Relaxed crystal structures

CrSbF8 (C2/c), relaxed in r2SCAN+U:
{"group": "C2/c", "cell": {"a": 10.907, "b": 13.95, "c": 5.082, "beta": 116.91}, "sites": [["Cr", "4e", 0, 0.0539, 0.25], ["Sb", "4d", 0.25, 0.25, 0.5], ["F", "8f", 0.1024, 0.0432, 1.0285], ["F", "8f", 0.1192, 0.1514, 0.515], ["F", "8f", 0.3577, 0.2442, 0.9076], ["F", "8f", 0.1464, 0.348, 0.5472]]}

CrTaF8 (C2/c), relaxed in r2SCAN+U:
{"group": "C2/c", "cell": {"a": 10.867, "b": 14.081, "c": 5.087, "beta": 116.92}, "sites": [["Cr", "4e", 0, 0.0532, 0.25], ["Ta", "4d", 0.25, 0.25, 0.5], ["F", "8f", 0.1028, 0.0428, 0.0286], ["F", "8f", 0.1197, 0.1505, 0.509], ["F", "8f", 0.357, 0.2455, 0.9104], ["F", "8f", 0.1422, 0.3464, 0.5425]]}

TaF5 (I4/m), relaxed in r2SCAN+U:
{"group": "I4/m", "cell": {"a": 6.468, "c": 4.043}, "sites": [["Ta", "2a", 0, 0, 0], ["F", "2b", 0, 0, 0.5], ["F", "8h", 0.2726, 0.0956, 0]]}

SbF5 (Cmc21), relaxed in r2SCAN+U:
{"group": "Cmc2_1", "cell": {"a": 9.147, "b": 8.145, "c": 5.394}, "sites": [["Sb", "4a", 0, 0.1814, 0], ["F", "4a", 0, 0.9608, 0.1874], ["F", "4a", 0, 0.3676, 0.8051], ["F", "4a", 0, 0.2802, 0.3086], ["F", "8b", 0.2003, 0.1477, -0.0115]]}

BiCrF8 (C2/c), relaxed in r2SCAN+U:
{"group": "C2/c", "cell": {"a": 11.198, "b": 14.345, "c": 5.078, "beta": 117.66}, "sites": [["Cr", "4e", 0, 0.0525, 0.25], ["Bi", "4d", 0.25, 0.25, 0.5], ["F", "8f", 0.1009, 0.0424, 0.0325], ["F", "8f", 0.1161, 0.1468, 0.516], ["F", "8f", 0.3641, 0.2468, 0.9346], ["F", "8f", 0.141, 0.3503, 0.5423]]}

CrSbF8 (C2/m), relaxed in r2SCAN+U:
{"group": "C2/m", "cell": {"a": 7.402, "b": 7.203, "c": 11.633, "beta": 97.54}, "sites": [["Cr", "4e", 0.25, 0.25, 0], ["Sb", "4i", 0.3105, 0, 0.2917], ["F", "4g", 0, 0.309, 0], ["F", "4i", 0.1856, 0, 0.9603], ["F", "8j", 0.269, 0.1875, 0.1617], ["F", "8j", 0.3442, 0.1949, 0.3958], ["F", "4i", 0.5494, 0, 0.2571], ["F", "4i", 0.0574, 0, 0.2795]]}

CrSbF8 (Cmcm), relaxed in r2SCAN+U:
{"group": "Cmcm", "cell": {"a": 7.946, "b": 12.387, "c": 5.924}, "sites": [["Cr", "4a", 0, 0, 0], ["Sb", "4c", 0, 0.2769, 0.25], ["F", "8g", 0.1533, 0.9933, 0.25], ["F", "8f", 0, 0.1553, 0.0247], ["F", "8f", 0, 0.375, 0.0136], ["F", "8g", 0.2327, 0.2593, 0.25]]}
